Relaxed surfaces of ZnTiSb2Ba2Sr2O12 (R-3)

Miller indices refer to the conventional cell with roughly a = 5.7 Å, c = 27.9 Å. A slab's termination, or an adsorbate's site, needn't be the most stable one. Unless it was free, the lattice is the bulk crystal's, which may come from another functional.

A (11-26) slab (10 Ba, 60 O, 10 Sb, 10 Sr, 5 Ti and 5 Zn atoms), relaxed in r2SCAN+rVV10 with the first 42 atoms held:
100
Lattice="9.8301 0 0 3.2767 10.8394 0 0 0 29.225" pbc="T T F"
Zn 8.192 0.439 12.195
Ti 9.83 5.859 12.195
O 9.881 1.554 12.646
Sr 4.915 1.318 12.735
O 11.453 6.86 12.724
O 7.225 9.6 12.66
O 12.486 9.554 12.735
O 5.663 4.165 12.792
O 10.705 4.179 12.769
Ba 6.553 6.92 12.847
Sb 1.638 2.392 13.395
Sb 3.277 7.839 13.412
Ba 8.192 3.311 13.96
O 4.04 6.053 14.038
O 9.082 6.067 14.016
O 7.52 0.631 14.147
O 2.259 0.677 14.072
O 3.292 3.371 14.083
Sr 9.83 8.914 14.072
O 4.864 8.678 14.161
Ti 4.915 4.373 14.613
Zn 6.553 9.792 14.613
O 4.966 0.068 15.064
O 6.538 5.374 15.142
O 12.14 8.114 15.078
O 5.79 2.693 15.187
O 10.578 2.679 15.209
O 7.571 8.068 15.153
Sr 3.277 10.671 15.153
Ba 11.468 5.434 15.265
Sb 6.553 0.906 15.813
Sb 8.192 6.353 15.83
Ba 3.277 1.825 16.378
O 4.167 4.581 16.433
O 8.207 1.885 16.501
O 8.955 4.567 16.456
Sr 4.915 7.428 16.49
O 10.451 10.031 16.49
O 9.779 7.192 16.579
O 5.881 9.985 16.565
Ti 9.83 2.887 17.03
Zn 11.468 8.307 17.03
O 12.589 10.803 7.116
Sb 0.391 0.084 8.689
O 1.571 1.551 9.061
O 3.562 6.741 9.146
Ba 8.3 6.299 9.191
O 7.566 3.607 9.318
O 9.258 9.007 9.298
Sr 6.551 0.957 9.411
O 4.388 9.366 9.516
Zn 3.305 1.765 9.931
Ti 4.912 7.407 9.957
O 8.914 0.445 10.058
O 4.872 2.955 10.239
O 6.72 8.193 10.247
O 4.298 0.206 10.323
Ba 11.485 8.319 10.31
O 5.814 5.7 10.362
Sr 9.676 2.969 10.548
O 10.455 5.546 10.471
Sb 6.497 3.893 10.911
Sb 8.228 9.296 10.923
Ba 3.201 4.865 11.348
O 7.163 2.165 11.616
O 2.546 2.169 11.694
O 8.14 4.853 11.691
O 8.994 7.55 11.693
O 4.198 7.585 11.659
O 9.788 10.238 11.733
Sr 4.974 10.333 11.842
Sr 8.133 9.252 17.383
O 0.836 1.196 17.532
O 1.69 3.893 17.534
O 7.284 6.577 17.531
O 3.319 9.347 17.492
O 5.632 1.16 17.566
O 2.667 6.58 17.609
Ba 6.629 3.88 17.877
Sb 3.333 4.852 18.314
Sb 4.879 10.289 18.302
Sr 9.984 5.777 18.677
O 9.205 3.199 18.754
Ba 8.175 0.426 18.915
O 4.016 3.045 18.863
O 5.532 8.54 18.902
O 3.11 0.553 18.978
O 4.958 5.79 18.986
O 10.746 8.301 19.167
Ti 4.918 1.338 19.268
Zn 6.525 6.98 19.294
O 8.719 10.219 19.709
Sr 3.279 7.789 19.814
O 2.264 5.138 19.907
O 3.849 10.578 19.927
Ba 1.53 2.447 20.034
O 6.268 2.004 20.079
O 8.259 7.195 20.164
Sb 9.439 8.661 20.536
O 10.348 8.782 22.109

A (10-11) slab (12 Ba, 72 O, 12 Sb, 12 Sr, 6 Ti and 6 Zn atoms), relaxed in r2SCAN+rVV10 with the first 50 atoms held:
120
Lattice="9.7989 0 0 3.2871 10.8644 0 0 0 30.3184" pbc="T T F"
Ba 4.821 1.506 12.151
Ba 6.464 6.938 12.151
O 10.665 4.335 12.285
O 12.308 9.767 12.285
Zn 1.644 2.467 12.739
Zn 3.287 7.9 12.739
O 2.421 0.6 13.194
O 4.065 6.032 13.194
Ba 8.265 3.429 13.328
Ba 9.909 8.861 13.328
O 7.358 0.815 13.364
O 9.002 6.247 13.364
O 3.326 3.383 13.534
O 4.97 8.815 13.534
Sb 4.9 4.447 13.952
Sb 6.544 9.879 13.952
O 4.935 0.042 14.495
Sr 1.767 5.395 14.533
O 6.578 5.474 14.495
Sr 3.411 10.827 14.533
O 10.549 2.529 14.61
O 5.77 2.726 14.62
O 12.193 7.962 14.61
O 7.414 8.158 14.62
Ti 6.543 0.985 15.159
Ti 8.187 6.417 15.159
O 8.959 4.677 15.698
O 4.18 4.873 15.708
O 10.603 10.109 15.698
O 5.824 10.305 15.708
O 8.151 1.929 15.823
Sr 3.164 2.008 15.786
Sr 4.807 7.44 15.786
O 9.795 7.361 15.823
Sb 9.83 2.955 16.366
Sb 11.473 8.388 16.366
O 1.604 4.02 16.785
O 3.248 9.452 16.785
O 5.728 1.155 16.955
Ba 6.464 3.974 16.99
O 7.371 6.587 16.955
Ba 8.108 9.406 16.99
O 0.866 1.371 17.124
O 2.509 6.803 17.124
Zn 3.287 4.935 17.579
Zn 4.931 10.367 17.579
O 4.065 3.067 18.033
O 5.708 8.499 18.033
Ba 8.265 0.464 18.168
Ba 9.909 5.896 18.168
O 4.213 1.694 7.38
O 3.987 8.893 8.207
Ba 6.543 1.087 8.334
O 1.464 1.47 8.444
Zn 3.949 10.697 8.404
Ba 8.244 6.305 8.5
O 7.547 3.692 8.703
O 9.204 9.152 8.671
O 3.302 6.369 8.831
Sb 3.342 1.829 9.011
Sb 4.835 7.41 9.183
O 6.591 8.255 9.379
O 8.868 0.039 9.627
O 4.996 2.891 9.709
O 10.424 5.562 9.705
O 5.829 5.701 9.701
Sr 11.521 8.245 9.7
O 3.898 0.161 9.863
Sr 9.81 3.023 9.893
Ti 8.275 9.34 10.141
Ti 6.53 3.93 10.167
O 2.498 2.604 10.583
O 7.369 2.147 10.86
O 8.897 7.627 10.865
O 4.225 7.959 10.915
O 8.14 4.914 11.048
Sr 3.224 4.982 10.955
O 9.765 10.36 10.984
Sr 4.929 10.328 11.211
Sb 8.178 0.468 11.485
Sb 9.798 5.923 11.522
O 9.826 1.478 11.896
O 11.4 6.983 11.905
O 5.693 4.12 12.147
O 7.296 9.53 12.15
O 9.077 3.304 18.168
O 10.68 8.715 18.172
O 3.26 0.492 18.422
O 4.973 5.851 18.413
Sb 4.908 1.503 18.833
Sb 6.575 6.912 18.796
Sr 1.645 2.507 19.108
O 6.608 2.475 19.334
O 8.233 7.921 19.27
O 2.349 4.876 19.403
Sr 3.351 7.852 19.363
O 7.476 5.208 19.453
O 9.004 10.688 19.458
O 4.076 10.231 19.736
Ti 8.098 3.495 20.178
Ti 9.843 8.905 20.152
Sr 6.563 9.811 20.425
O 9.188 1.809 20.456
Sr 4.852 4.59 20.618
O 10.544 7.133 20.617
O 5.95 7.272 20.613
O 11.377 9.944 20.61
O 4.218 1.931 20.691
O 9.782 4.579 20.939
Sb 1.739 5.424 21.135
Sb 9.744 0.141 21.307
O 3.272 6.466 21.487
O 7.169 3.683 21.648
O 8.826 9.142 21.615
Ba 8.129 6.53 21.818
O 1.823 0.5 21.874
Zn 2.625 2.138 21.914
Ba 6.543 0.883 21.985
O 2.588 3.942 22.111
O 8.873 0.276 22.939

A (0001) slab (8 Ba, 48 O, 8 Sb, 8 Sr, 4 Ti and 4 Zn atoms), relaxed in r2SCAN+rVV10:
80
Lattice="5.6754 0 0 0 9.8301 0 0 0 34.2696" pbc="T T F"
Zn 0.216 9.714 8.463
O 2.021 9.478 8.766
Sr 0.062 6.188 9.029
O 4.661 8.464 9.024
O 5.374 1.568 9.095
Sr 2.876 1.995 9.103
O 1.407 3.939 9.127
O 2.518 6.647 9.106
O 4.29 4.12 9.189
Sb 2.954 8.235 10.01
Sb 5.661 3.218 10.156
Ba 2.83 4.967 11.21
O 1.405 2.324 11.344
O 2.978 9.789 11.261
O 4.227 2.463 11.414
O 0.065 4.926 11.399
O 4.218 7.294 11.379
O 1.299 7.464 11.358
Ba 0.02 9.806 11.455
Ti 0.021 6.562 12.439
Ti 2.851 1.676 12.558
O 1.482 0.736 13.628
O 4.276 0.872 13.645
O 2.752 3.227 13.624
O 1.445 5.809 13.645
O 4.287 5.667 13.66
Ba 2.846 8.17 13.726
O 5.592 8.184 13.68
Ba 5.672 3.307 13.755
Sb 2.84 4.94 14.837
Sb 0.004 9.816 14.866
O 0.215 1.598 15.922
O 4.098 3.926 15.926
O 1.364 4.291 15.926
O 3.039 6.505 15.975
O 1.284 8.868 15.969
O 4.198 9.227 15.972
Sr 2.834 1.64 16.103
Sr 0.004 6.553 16.084
Zn 5.669 3.281 17.126
Zn 2.844 8.188 17.143
Sr 2.834 4.915 18.185
Sr 0.003 9.829 18.166
O 2.623 0.041 18.348
O 4.315 2.242 18.297
O 1.553 2.601 18.3
O 5.475 4.963 18.294
O 1.474 7.178 18.344
O 4.416 7.542 18.344
Sb 2.834 1.652 19.404
Sb 5.673 6.528 19.432
Ba 5.667 3.299 20.544
Ba 2.841 8.161 20.514
O 4.237 0.766 20.625
O 1.356 0.902 20.642
O 2.921 3.284 20.589
O 1.393 5.66 20.624
O 4.226 5.802 20.61
O 0.086 8.241 20.646
Ti 5.662 9.792 21.711
Ti 2.816 4.907 21.831
Ba 2.818 1.662 22.815
O 1.539 4.004 22.911
O 4.295 4.174 22.891
O 2.773 6.543 22.871
O 4.286 9.005 22.856
O 1.433 9.144 22.926
O 5.535 1.68 23.009
Ba 0.008 6.501 23.06
Sb 2.853 8.251 24.113
Sb 5.559 3.233 24.259
O 4.223 7.348 25.081
O 1.43 7.529 25.143
O 3.139 0.071 25.175
O 3.852 3.005 25.246
O 0.319 4.821 25.164
Sr 2.776 5.28 25.241
Sr 5.638 9.473 25.166
O 0.816 1.99 25.503
Zn 2.622 1.754 25.807

A (11-20) slab (8 Ba, 48 O, 8 Sb, 8 Sr, 4 Ti and 4 Zn atoms), relaxed in r2SCAN+rVV10:
80
Lattice="9.7989 0 0 -3.2871 9.2642 0 0 0 27.262" pbc="T T F"
O 7.394 3.466 8.048
O -0.811 5.689 8.132
O 5.566 0.992 8.236
O 4.19 5.838 8.331
Sr 6.61 5.586 8.992
O -1.589 8.206 9.116
Sb 6.556 2.276 9.239
Ba 3.301 8.133 9.213
Ba 3.254 1.166 9.27
O 4.777 3.451 9.447
Sr -0.301 3.563 9.437
O 1.609 5.772 9.443
Sb -0.144 6.858 9.432
O 8.234 1.101 9.492
Ti 3.425 4.815 9.501
Zn 6.498 9.145 9.661
O 5.653 7.646 10.535
O 0.828 8.211 10.493
O 2.305 3.332 10.576
O 7.271 3.422 10.725
O 0.874 0.987 10.939
O 5.759 1.144 10.957
O -0.923 5.992 10.951
O 3.954 5.626 11.069
Sb 1.619 2.322 12.138
O 0.005 3.426 12.067
O 3.209 8.072 12.114
Ti 4.967 0.046 12.206
O 3.304 1.156 12.196
Sr 8.215 1.306 12.207
Ba 5.005 3.46 12.229
Ba 1.509 5.761 12.226
Sb 4.911 6.951 12.219
Zn 8.098 4.615 12.259
Sr -1.726 8.096 12.266
O 6.483 5.839 12.472
O 5.663 8.349 13.325
O 2.49 3.6 13.534
O 0.746 7.989 13.458
O 0.853 1.361 13.645
O 7.302 3.271 13.617
O 5.665 1.032 13.728
O 4.122 5.908 13.804
O -0.795 5.547 13.937
O -1.615 8.058 14.79
Zn 0.057 0.018 15.003
Ba 3.151 1.172 15.033
Sr 6.595 5.8 14.996
Sb -0.043 6.945 15.043
Ba 3.359 8.135 15.036
Sb 6.537 2.31 15.124
Sr -0.06 3.326 15.055
O 4.851 3.476 15.066
Ti 3.189 4.586 15.056
O 1.659 5.825 15.148
O 8.151 1.206 15.195
O 0.914 8.271 16.193
O 2.397 3.488 16.305
O 7.282 3.645 16.323
O 5.792 7.904 16.311
O 0.884 1.21 16.537
O 5.85 1.3 16.686
O -0.785 6.251 16.727
O 4.041 5.686 16.769
Zn -1.63 4.752 17.601
Sr 8.456 1.069 17.825
O 3.379 1.182 17.815
O -0.079 3.531 17.77
Sb 5.012 7.039 17.83
O 3.259 8.124 17.819
Ti 1.443 9.081 17.761
Sb 1.6 2.356 18.023
Ba 4.901 3.466 17.992
Ba 1.567 5.763 18.049
O 6.457 5.691 18.146
Sr -1.742 8.31 18.27
O 0.678 8.058 18.931
O 2.59 3.64 19.026
O 5.679 8.207 19.13
O 0.761 1.166 19.214

A (11-26) slab (16 Ba, 96 O, 16 Sb, 16 Sr, 8 Ti and 8 Zn atoms), relaxed in r2SCAN+rVV10 with the first 58 atoms held:
160
Lattice="9.8301 0 0 3.2767 10.8394 0 0 0 36.4779" pbc="T T F"
O 4.966 0.068 15.064
O 6.538 5.374 15.142
O 12.14 8.114 15.078
O 5.79 2.693 15.187
O 10.578 2.679 15.209
O 7.571 8.068 15.153
Sr 3.277 10.671 15.153
Ba 11.468 5.434 15.265
Sb 6.553 0.906 15.813
Sb 8.192 6.353 15.83
Ba 3.277 1.825 16.378
O 4.167 4.581 16.433
O 8.207 1.885 16.501
O 8.955 4.567 16.456
Sr 4.915 7.428 16.49
O 10.451 10.031 16.49
O 9.779 7.192 16.579
O 5.881 9.985 16.565
Ti 9.83 2.887 17.03
Zn 11.468 8.307 17.03
O 7.225 6.628 17.495
O 3.328 9.422 17.481
O 0.875 1.207 17.604
O 5.663 1.193 17.627
O 1.623 3.889 17.559
O 2.656 6.582 17.571
Sr 8.192 9.186 17.57
Ba 6.553 3.949 17.683
Sb 3.277 4.868 18.247
Sb 4.915 10.26 18.231
Ba 8.192 0.34 18.795
O 3.292 0.399 18.918
O 4.04 3.081 18.874
O 9.082 3.095 18.851
Sr 9.83 5.942 18.908
O 5.536 8.545 18.907
O 4.864 5.706 18.997
O 10.796 8.499 18.982
Ti 4.915 1.401 19.448
Zn 6.553 6.821 19.448
O 2.31 5.143 19.913
O 8.243 7.936 19.899
O 6.538 2.403 19.977
O 7.571 5.097 19.988
Sr 3.277 7.7 19.988
O 4.025 10.547 20.045
O 9.067 10.561 20.022
Ba 1.638 2.463 20.1
Sb 9.83 8.774 20.648
Sb 8.192 3.382 20.665
Ba 6.553 9.693 21.213
O 4.167 1.609 21.269
O 8.955 1.595 21.291
Sr 4.915 4.456 21.325
O 10.451 7.059 21.325
O 11.484 9.753 21.336
O 9.779 4.22 21.414
O 5.881 7.013 21.4
O 12.881 10.668 7
Sb 0.505 0.064 8.647
O 1.622 1.571 9.045
Ba 8.323 6.266 9.105
O 3.615 6.751 9.16
O 9.318 8.945 9.239
O 7.615 3.598 9.308
Sr 6.588 0.977 9.397
O 4.466 9.375 9.571
O 8.956 0.445 9.938
Zn 3.336 1.752 9.943
Ti 4.963 7.42 9.982
O 4.339 0.178 10.206
O 4.923 2.927 10.212
O 6.81 8.123 10.181
O 5.855 5.68 10.346
Ba 11.563 8.361 10.272
O 10.481 5.495 10.44
Sr 9.704 2.895 10.563
Sb 8.274 9.29 10.834
Sb 6.526 3.887 10.886
Ba 3.238 4.858 11.303
O 7.221 2.18 11.619
O 9.829 10.258 11.642
O 2.551 2.171 11.695
O 8.168 4.866 11.693
O 9.083 7.541 11.674
O 4.28 7.575 11.689
Sr 4.99 10.321 11.893
Ti 9.856 5.862 12.104
Zn 8.192 0.417 12.245
O 7.321 9.578 12.559
O 9.899 1.474 12.692
O 5.616 4.142 12.735
O 11.563 6.812 12.659
O 12.469 9.514 12.652
Sr 4.966 1.308 12.754
O 10.7 4.127 12.79
Ba 6.653 6.894 12.849
Sb 1.647 2.415 13.414
Sb 3.271 7.827 13.427
Ba 8.181 3.352 13.97
O 4.076 6.077 14.05
Sr 9.803 8.887 14.007
O 7.508 0.626 14.143
O 2.336 0.704 14.054
O 3.293 3.384 14.075
O 9.088 6.064 14.068
O 4.848 8.759 14.125
Ti 4.908 4.382 14.571
Zn 6.597 9.776 14.634
Zn 11.425 5.351 21.844
Ti 3.284 10.745 21.907
O 7.237 3.662 22.335
O 1.622 0.904 22.403
O 2.579 3.584 22.424
O 3.344 6.368 22.353
O 4.115 9.05 22.428
O 8.934 9.063 22.41
Ba 6.565 0.936 22.508
Sr 8.218 6.24 22.471
Sb 3.268 1.873 23.064
Sb 4.921 7.301 23.051
Ba 11.369 8.234 23.629
O 9.129 0.146 23.743
O 4.045 0.162 23.688
Sr 9.779 2.98 23.724
O 4.846 2.814 23.786
O 5.553 5.614 23.826
O 6.459 8.315 23.819
O 10.701 5.55 23.919
Zn 6.553 3.871 24.233
Ti 8.166 9.265 24.374
Sr 3.202 4.807 24.585
O 2.364 2.117 24.782
O 8.193 4.869 24.836
O 3.912 7.552 24.789
O 8.939 7.587 24.804
O 9.853 10.261 24.785
O 7.524 2.108 24.859
Ba 4.954 10.27 25.175
Sb 8.219 0.402 25.592
Sb 9.748 5.837 25.644
Sr 5.041 1.393 25.915
O 7.541 9.633 26.037
O 12.166 9.448 26.132
Ba 6.459 6.767 26.206
O 9.822 1.361 26.266
O 10.406 4.11 26.272
O 11.212 7.005 26.297
Zn 1.579 2.536 26.535
O 5.789 3.843 26.54
Ti 3.229 7.708 26.496
O 3.726 5.753 26.907
Sr 8.157 3.311 27.081
O 7.13 0.69 27.17
O 8.704 6.183 27.239
O 4.576 8.377 27.318
O 3.293 2.717 27.433
Ba 9.699 8.861 27.373
Sb 4.41 4.224 27.83
O 5.141 4.459 29.478
